Relaxed structures from a DFT study of Al on Ge's site at the 90° Shockley partial in Ge (Fd-3m)

They can include metastable forms and reference structures, such as a clean host or a free molecule. Learned potentials proposed many of the starting structures, and made any amorphous part.

The defect in the dipole's cell (AlGe575), relaxed in r2SCAN:
576
Lattice="19.6782 -19.7375 0.0104 21.9969 19.7375 -0.0297 0 0 16.0607" pbc="T T T"
Ge 20.501 -16.853 0.014
Ge 22.785 -16.019 0.013
Ge 15.722 -13.574 0.02
Ge 22.691 -13.558 0.009
Ge 18.04 -12.743 0.014
Ge 24.971 -12.693 0.006
Ge 11.002 -10.292 0.008
Ge 18.016 -10.272 0.01
Ge 24.945 -10.249 0.003
Ge 20.337 -9.452 0.006
Ge 20.371 -6.987 0.008
Ge 27.268 -6.99 -0.006
Ge 15.729 -6.16 0.002
Ge 22.695 -6.164 0.003
Ge 29.576 -6.188 0.016
Ge 8.614 -6.143 0.009
Ge 8.529 -3.667 -0.002
Ge 15.833 -3.689 0.003
Ge 22.803 -3.7 0.004
Ge 29.613 -3.742 0.026
Ge 3.831 -2.877 0.02
Ge 18.205 -2.879 0.002
Ge 25.134 -2.876 -0.006
Ge 18.522 -0.425 0.009
Ge 1.128 0.415 0.03
Ge 20.856 0.417 -0.011
Ge 35.526 2.812 0.021
Ge 7.673 2.919 -0.004
Ge 21.154 2.871 0.001
Ge 14.359 3.019 0.017
Ge 23.5 3.7 -0.001
Ge 37.818 3.691 -0.022
Ge 16.662 3.764 0.003
Ge 30.66 6.081 0.017
Ge 16.724 6.202 0.007
Ge 23.614 6.164 -0.001
Ge 33.007 6.949 0.006
Ge 19.029 7.005 -0.001
Ge 25.956 6.971 0.001
Ge 25.987 9.442 -0.002
Ge 12.159 9.459 -0.014
Ge 19.051 9.455 0.002
Ge 14.46 10.256 0.023
Ge 21.355 10.28 -0.007
Ge 28.32 10.258 0.01
Ge 21.318 12.739 -0.009
Ge 28.292 12.737 -0.005
Ge 16.722 13.509 -0.015
Ge 23.624 13.563 -0.011
Ge 23.524 16.025 -0.013
Ge 18.898 16.831 -0.018
Ge 3.493 -0.412 0.081
Ge 7.95 0.45 0.072
Ge 30.61 3.571 0.062
Ge 14.433 12.689 0.056
Ge 31.923 -2.972 0.154
Ge 13.926 0.642 0.275
Ge 32.489 -0.63 0.694
Ge 11.605 0.649 1.305
Ge 34.813 -0.612 1.728
Ge 11.043 3.002 1.842
Ge 12.198 -6.085 1.943
Ge 12.234 -3.579 1.875
Ge 24.34 0.407 1.937
Ge 8.716 7.069 1.938
Ge 17.032 -16.851 2.019
Ge 19.33 -16.02 2.022
Ge 19.226 -13.559 2.017
Ge 26.123 -13.525 1.999
Ge 14.477 -12.789 2.017
Ge 21.53 -12.735 2.014
Ge 14.506 -10.298 2.01
Ge 21.497 -10.275 2.011
Ge 28.376 -10.246 1.982
Ge 16.837 -9.459 2.018
Ge 30.691 -9.491 2.002
Ge 9.841 -9.437 2.025
Ge 23.801 -9.441 2.011
Ge 30.683 -7.072 2.008
Ge 16.875 -6.981 2.021
Ge 23.83 -6.988 2.01
Ge 9.844 -6.928 2.012
Ge 19.218 -6.168 2.016
Ge 26.139 -6.171 2.002
Ge 5.035 -3.689 2.034
Ge 19.328 -3.7 2.021
Ge 26.231 -3.718 2.005
Ge 35.222 -3.007 2.008
Ge 21.675 -2.874 2.009
Ge 28.54 -2.916 2.041
Ge 7.357 -2.826 2.043
Ge 14.677 -2.817 1.988
Ge 28.797 -0.46 1.96
Ge 21.969 -0.418 1.99
Ge 17.491 0.423 2.039
Ge 39.364 0.42 1.984
Ge 4.264 2.888 2.014
Ge 17.72 2.881 2.016
Ge 24.661 2.862 1.994
Al 34.157 3.511 1.995
Ge 27.055 3.642 1.989
Ge 20.041 3.704 2.01
Ge 6.51 3.769 1.98
Ge 13.273 3.898 1.998
Ge 34.151 6.032 1.991
Ge 27.134 6.126 1.997
Ge 20.149 6.163 2.007
Ge 13.3 6.304 2.011
Ge 29.498 6.917 2.037
Ge 15.611 7.035 2.014
Ge 22.469 6.992 2.005
Ge 29.511 9.423 2.014
Ge 15.613 9.463 2.026
Ge 22.504 9.456 2.005
Ge 17.907 10.28 2.008
Ge 24.826 10.278 2.002
Ge 17.866 12.726 2.006
Ge 24.798 12.746 2.001
Ge 20.156 13.553 2
Ge 27.119 13.579 2.003
Ge 20.052 16.005 1.991
Ge 22.332 16.848 1.992
Ge 22.012 19.312 2
Ge 32.972 -6.275 2.101
Ge 15.178 -0.385 2.086
Ge 4.669 0.435 2.087
Ge 31.72 2.74 2.117
Ge 32.957 -3.851 2.16
Ge 7.083 -0.355 2.196
Ge 31.072 0.36 2.408
Ge 11.741 -0.357 3.608
Ge 35.779 0.37 3.843
Ge 11.13 -2.766 3.91
Ge 38.178 -0.442 3.937
Ge 27.66 0.383 3.939
Ge 9.888 3.855 3.863
Ge 9.872 6.279 3.922
Ge 20.509 -16.849 4.029
Ge 22.79 -16.011 4.03
Ge 15.716 -13.59 4.011
Ge 22.686 -13.558 4.022
Ge 18.036 -12.755 4.021
Ge 24.975 -12.728 4.016
Ge 11.001 -10.3 4.035
Ge 18.017 -10.285 4.019
Ge 24.936 -10.283 4.014
Ge 20.337 -9.462 4.018
Ge 27.23 -9.465 3.998
Ge 13.332 -9.431 4.006
Ge 20.374 -6.997 4.018
Ge 27.232 -7.037 4.009
Ge 13.35 -6.927 3.986
Ge 29.543 -6.305 4.012
Ge 22.693 -6.167 4.016
Ge 8.684 -6.056 4.031
Ge 15.711 -6.131 4.026
Ge 29.57 -3.899 4.025
Ge 36.332 -3.769 4.04
Ge 22.8 -3.707 4.013
Ge 15.788 -3.649 4.035
Ge 8.67 -3.534 4.024
Ge 3.802 -2.887 4.031
Ge 18.182 -2.864 4.029
Ge 25.121 -2.883 4.008
Ge 3.474 -0.422 4.036
Ge 25.349 -0.426 3.985
Ge 1.147 0.424 4.01
Ge 20.873 0.415 4.033
Ge 28.157 2.816 4.045
Ge 35.49 2.834 3.967
Ge 14.295 2.908 3.982
Ge 21.167 2.872 4.014
Ge 7.622 3.018 4.014
Ge 16.607 3.711 4.018
Ge 23.515 3.697 4.002
Ge 37.804 3.673 4.004
Ge 16.701 6.166 4.021
Ge 23.626 6.166 4.007
Ge 33.007 6.936 3.993
Ge 19.011 6.982 4.013
Ge 25.972 6.977 4.001
Ge 12.161 7.073 4.015
Ge 19.04 9.436 4.011
Ge 12.153 9.492 4.021
Ge 26.006 9.458 4.005
Ge 14.468 10.246 4.041
Ge 21.344 10.269 4.012
Ge 28.345 10.292 4.013
Ge 21.309 12.728 4.009
Ge 28.34 12.79 4.005
Ge 16.72 13.525 4.024
Ge 23.612 13.553 4.005
Ge 23.504 16.012 3.999
Ge 18.904 16.845 3.998
Ge 18.502 -0.409 4.087
Ge 14.035 0.446 4.064
Ge 30.594 3.56 4.128
Ge 30.655 6.072 4.076
Ge 14.449 12.669 4.074
Ge 31.799 -2.999 4.181
Ge 8.049 0.629 4.3
Ge 31.235 -0.646 4.71
Ge 10.36 0.64 5.341
Ge 28.917 -0.644 5.748
Ge 34.894 -0.455 5.948
Ge 39.354 0.411 5.941
Ge 10.923 2.982 5.87
Ge 17.027 -16.86 6.033
Ge 19.327 -16.029 6.041
Ge 19.218 -13.567 6.031
Ge 26.121 -13.509 6.038
Ge 14.546 -12.748 6.022
Ge 21.523 -12.743 6.031
Ge 14.522 -10.268 6.012
Ge 21.488 -10.284 6.029
Ge 28.383 -10.257 6.001
Ge 16.854 -9.451 6.024
Ge 23.792 -9.458 6.022
Ge 30.684 -9.46 6.037
Ge 9.837 -9.438 6.039
Ge 16.887 -6.98 6.022
Ge 23.814 -7.009 6.024
Ge 30.678 -7.039 6.044
Ge 9.842 -6.935 6.037
Ge 19.228 -6.169 6.024
Ge 26.119 -6.204 6.017
Ge 12.191 -6.092 6.01
Ge 26.181 -3.767 6.02
Ge 5.017 -3.71 6.028
Ge 19.34 -3.705 6.024
Ge 12.221 -3.589 5.985
Ge 28.483 -3.021 6.007
Ge 21.687 -2.875 6.022
Ge 35.169 -2.922 6.028
Ge 7.319 -2.821 6.02
Ge 21.985 -0.421 6.035
Ge 24.317 0.422 6.015
Ge 4.269 2.901 6.027
Ge 17.706 2.874 6.029
Ge 24.631 2.876 6.025
Ge 13.233 3.743 5.998
Ge 20.038 3.696 6.019
Ge 26.999 3.685 6.023
Ge 34.335 3.652 6.019
Ge 6.521 3.793 6.042
Ge 34.224 6.133 6.004
Ge 13.268 6.189 6.007
Ge 20.147 6.16 6.02
Ge 27.114 6.155 6.022
Ge 8.731 7.047 5.957
Ge 15.576 6.99 6.029
Ge 22.471 6.982 6.016
Ge 29.472 6.957 6.046
Ge 15.595 9.431 6.045
Ge 22.503 9.446 6.017
Ge 29.5 9.447 6.029
Ge 17.898 10.247 6.02
Ge 24.826 10.264 6.014
Ge 17.87 12.691 6.016
Ge 24.793 12.733 6.01
Ge 20.152 13.554 6.014
Ge 27.111 13.56 6.011
Ge 20.058 16.014 6.01
Ge 22.341 16.851 6.009
Ge 22.038 19.32 5.983
Ge 32.978 -6.266 6.087
Ge 32.951 -3.844 6.14
Ge 14.632 -2.815 6.068
Ge 6.803 -0.383 6.129
Ge 4.5 0.432 6.068
Ge 17.32 0.428 6.096
Ge 31.995 2.809 6.123
Ge 14.894 -0.347 6.204
Ge 32.615 0.392 6.425
Ge 10.229 -0.39 7.62
Ge 10.852 -2.802 7.916
Ge 27.949 0.345 7.85
Ge 36.036 0.382 7.923
Ge 9.891 3.842 7.911
Ge 20.509 -16.853 8.047
Ge 22.79 -16.017 8.046
Ge 15.728 -13.567 8.038
Ge 22.692 -13.557 8.039
Ge 18.047 -12.74 8.042
Ge 24.972 -12.693 8.037
Ge 11.006 -10.3 8.045
Ge 18.016 -10.271 8.038
Ge 24.945 -10.249 8.033
Ge 13.342 -9.458 8.023
Ge 20.338 -9.452 8.037
Ge 27.248 -9.432 8.008
Ge 13.375 -6.969 8.001
Ge 20.372 -6.987 8.038
Ge 27.268 -6.991 8.024
Ge 15.729 -6.161 8.032
Ge 22.696 -6.163 8.033
Ge 29.576 -6.19 8.046
Ge 8.613 -6.141 8.041
Ge 36.321 -3.796 8.01
Ge 8.528 -3.666 8.03
Ge 15.832 -3.691 8.034
Ge 22.804 -3.7 8.035
Ge 18.204 -2.88 8.032
Ge 25.136 -2.876 8.025
Ge 18.521 -0.426 8.041
Ge 25.523 -0.43 7.958
Ge 38.34 -0.432 7.983
Ge 20.854 0.417 8.02
Ge 28.211 2.814 7.984
Ge 35.517 2.822 8.037
Ge 7.674 2.919 8.025
Ge 21.151 2.871 8.033
Ge 14.358 3.02 8.047
Ge 23.497 3.701 8.032
Ge 37.825 3.702 8.024
Ge 16.661 3.765 8.033
Ge 30.652 6.086 8.042
Ge 16.723 6.202 8.037
Ge 23.613 6.164 8.03
Ge 9.865 6.264 7.966
Ge 33.002 6.931 8.013
Ge 12.165 7.038 8.009
Ge 19.029 7.006 8.029
Ge 25.956 6.973 8.031
Ge 25.986 9.443 8.029
Ge 12.159 9.459 8.016
Ge 19.05 9.455 8.031
Ge 21.355 10.28 8.024
Ge 28.32 10.257 8.039
Ge 21.318 12.739 8.022
Ge 28.293 12.737 8.026
Ge 16.723 13.506 8.015
Ge 23.623 13.563 8.019
Ge 23.524 16.026 8.017
Ge 18.895 16.836 8.014
Ge 29.611 -3.743 8.055
Ge 3.832 -2.877 8.051
Ge 3.495 -0.413 8.113
Ge 1.131 0.415 8.062
Ge 7.951 0.45 8.102
Ge 30.628 3.581 8.062
Ge 14.46 10.256 8.053
Ge 14.433 12.689 8.086
Ge 31.921 -2.981 8.182
Ge 13.925 0.642 8.305
Ge 32.485 -0.637 8.707
Ge 11.604 0.649 9.335
Ge 34.795 -0.63 9.754
Ge 12.233 -3.58 9.906
Ge 11.043 3.002 9.872
Ge 19.229 -13.557 10.047
Ge 26.123 -13.524 10.029
Ge 14.502 -12.8 10.048
Ge 21.533 -12.733 10.044
Ge 14.498 -10.302 10.04
Ge 21.499 -10.273 10.041
Ge 28.376 -10.246 10.013
Ge 16.836 -9.466 10.049
Ge 30.691 -9.492 10.032
Ge 23.803 -9.439 10.042
Ge 30.683 -7.073 10.039
Ge 23.832 -6.985 10.041
Ge 9.844 -6.929 10.043
Ge 19.216 -6.171 10.047
Ge 26.142 -6.167 10.033
Ge 12.197 -6.085 9.973
Ge 26.237 -3.713 10.035
Ge 35.221 -3.019 10.038
Ge 21.675 -2.875 10.039
Ge 14.676 -2.817 10.018
Ge 21.968 -0.419 10.021
Ge 28.81 -0.446 9.99
Ge 24.341 0.406 9.967
Ge 39.366 0.42 10.016
Ge 4.27 2.889 10.044
Ge 17.717 2.881 10.046
Ge 24.661 2.861 10.025
Ge 34.174 3.529 10.029
Ge 27.057 3.644 10.019
Ge 20.037 3.704 10.041
Ge 6.514 3.77 10.01
Ge 13.273 3.898 10.028
Ge 27.133 6.127 10.027
Ge 34.155 6.052 10.023
Ge 20.148 6.163 10.038
Ge 13.3 6.304 10.041
Ge 15.61 7.035 10.045
Ge 22.468 6.993 10.035
Ge 8.716 7.069 9.968
Ge 29.51 9.423 10.045
Ge 22.503 9.456 10.035
Ge 17.907 10.279 10.039
Ge 24.825 10.279 10.033
Ge 17.867 12.724 10.037
Ge 24.798 12.747 10.031
Ge 20.155 13.555 10.03
Ge 27.119 13.579 10.033
Ge 20.05 16.009 10.021
Ge 22.332 16.847 10.022
Ge 22.015 19.312 10.031
Ge 17.042 -16.851 10.052
Ge 19.34 -16.017 10.053
Ge 9.841 -9.44 10.056
Ge 16.872 -6.985 10.052
Ge 32.971 -6.278 10.131
Ge 5.036 -3.689 10.064
Ge 19.326 -3.702 10.051
Ge 28.549 -2.909 10.072
Ge 7.357 -2.824 10.073
Ge 15.177 -0.386 10.116
Ge 4.672 0.436 10.118
Ge 17.49 0.422 10.07
Ge 31.712 2.766 10.144
Ge 29.496 6.918 10.068
Ge 15.613 9.463 10.056
Ge 32.953 -3.854 10.192
Ge 7.085 -0.354 10.227
Ge 31.105 0.355 10.447
Ge 11.741 -0.357 11.638
Ge 11.13 -2.765 11.94
Ge 35.755 0.355 11.859
Ge 9.889 3.855 11.894
Ge 24.976 -12.727 12.047
Ge 24.937 -10.282 12.045
Ge 20.338 -9.462 12.049
Ge 27.231 -9.464 12.028
Ge 13.333 -9.433 12.04
Ge 20.374 -6.998 12.049
Ge 27.233 -7.036 12.039
Ge 13.349 -6.927 12.016
Ge 29.544 -6.304 12.043
Ge 22.693 -6.166 12.046
Ge 22.801 -3.707 12.043
Ge 25.123 -2.883 12.038
Ge 25.352 -0.425 12.014
Ge 38.172 -0.435 11.967
Ge 1.151 0.424 12.04
Ge 27.666 0.383 11.969
Ge 35.478 2.828 12.008
Ge 14.294 2.908 12.012
Ge 21.164 2.871 12.043
Ge 7.623 3.018 12.046
Ge 16.605 3.711 12.049
Ge 23.512 3.697 12.031
Ge 37.807 3.68 12.021
Ge 23.626 6.166 12.036
Ge 9.873 6.279 11.953
Ge 33.002 6.919 12.048
Ge 19.011 6.982 12.043
Ge 25.971 6.978 12.032
Ge 12.161 7.073 12.046
Ge 19.04 9.436 12.042
Ge 26.005 9.459 12.034
Ge 21.344 10.269 12.042
Ge 28.344 10.292 12.044
Ge 21.309 12.728 12.038
Ge 28.34 12.79 12.035
Ge 23.612 13.553 12.036
Ge 23.504 16.012 12.029
Ge 18.9 16.849 12.028
Ge 20.518 -16.849 12.058
Ge 22.796 -16.01 12.059
Ge 15.72 -13.586 12.054
Ge 22.687 -13.557 12.053
Ge 18.042 -12.754 12.053
Ge 11.005 -10.307 12.059
Ge 18.016 -10.285 12.052
Ge 8.683 -6.054 12.06
Ge 15.71 -6.133 12.057
Ge 29.571 -3.897 12.057
Ge 36.333 -3.773 12.072
Ge 15.787 -3.65 12.065
Ge 8.67 -3.533 12.053
Ge 3.803 -2.888 12.061
Ge 18.181 -2.865 12.059
Ge 3.477 -0.422 12.065
Ge 18.5 -0.41 12.117
Ge 14.034 0.446 12.095
Ge 20.872 0.415 12.063
Ge 28.169 2.815 12.068
Ge 30.646 6.078 12.112
Ge 16.7 6.166 12.051
Ge 12.153 9.492 12.052
Ge 14.467 10.246 12.071
Ge 14.448 12.669 12.105
Ge 16.721 13.522 12.054
Ge 31.8 -2.999 12.214
Ge 30.617 3.572 12.188
Ge 8.05 0.629 12.33
Ge 31.241 -0.645 12.755
Ge 10.36 0.64 13.372
Ge 28.917 -0.642 13.782
Ge 10.923 2.981 13.902
Ge 14.522 -10.268 14.046
Ge 28.383 -10.257 14.031
Ge 26.12 -6.203 14.047
Ge 12.191 -6.092 14.04
Ge 12.22 -3.589 14.015
Ge 28.485 -3.02 14.038
Ge 7.32 -2.822 14.05
Ge 34.893 -0.459 13.982
Ge 24.317 0.421 14.043
Ge 39.353 0.41 13.972
Ge 24.632 2.876 14.049
Ge 13.233 3.743 14.029
Ge 20.037 3.696 14.049
Ge 27.001 3.684 14.048
Ge 13.268 6.189 14.038
Ge 8.731 7.047 13.987
Ge 22.471 6.982 14.046
Ge 22.503 9.446 14.046
Ge 24.826 10.264 14.045
Ge 17.87 12.691 14.048
Ge 24.793 12.733 14.04
Ge 20.152 13.554 14.043
Ge 27.111 13.56 14.042
Ge 20.058 16.013 14.038
Ge 22.341 16.851 14.038
Ge 22.038 19.319 14.01
Ge 17.028 -16.86 14.062
Ge 19.327 -16.029 14.06
Ge 19.218 -13.567 14.066
Ge 26.121 -13.509 14.069
Ge 14.547 -12.748 14.063
Ge 21.523 -12.743 14.062
Ge 21.488 -10.284 14.06
Ge 16.854 -9.45 14.057
Ge 23.792 -9.458 14.052
Ge 30.684 -9.46 14.067
Ge 9.836 -9.438 14.065
Ge 16.888 -6.98 14.053
Ge 23.814 -7.008 14.055
Ge 30.678 -7.039 14.075
Ge 9.842 -6.935 14.062
Ge 32.978 -6.265 14.119
Ge 19.228 -6.169 14.054
Ge 26.182 -3.766 14.051
Ge 5.017 -3.71 14.058
Ge 19.34 -3.705 14.054
Ge 21.687 -2.875 14.052
Ge 35.169 -2.924 14.056
Ge 14.632 -2.815 14.098
Ge 21.985 -0.421 14.063
Ge 4.501 0.432 14.098
Ge 17.32 0.428 14.126
Ge 4.27 2.901 14.058
Ge 17.706 2.874 14.059
Ge 34.34 3.653 14.065
Ge 6.521 3.793 14.074
Ge 34.224 6.133 14.055
Ge 20.146 6.16 14.05
Ge 27.115 6.155 14.052
Ge 15.575 6.99 14.059
Ge 29.471 6.957 14.089
Ge 15.595 9.431 14.076
Ge 29.5 9.447 14.06
Ge 17.898 10.247 14.051
Ge 32.95 -3.844 14.175
Ge 6.803 -0.383 14.159
Ge 14.894 -0.347 14.234
Ge 31.998 2.811 14.184
Ge 32.618 0.393 14.471
Ge 10.228 -0.39 15.651
Ge 10.853 -2.803 15.947
Ge 27.943 0.346 15.883
Ge 36.051 0.388 15.938
Ge 9.89 3.842 15.943
Ge 27.247 -9.431 16.039
Ge 13.376 -6.968 16.03
Ge 36.321 -3.792 16.042
Ge 25.52 -0.431 15.987
Ge 38.342 -0.442 16.012
Ge 28.204 2.816 16.009
Ge 9.865 6.264 15.997
Ge 12.165 7.038 16.04
Ge 13.342 -9.456 16.056
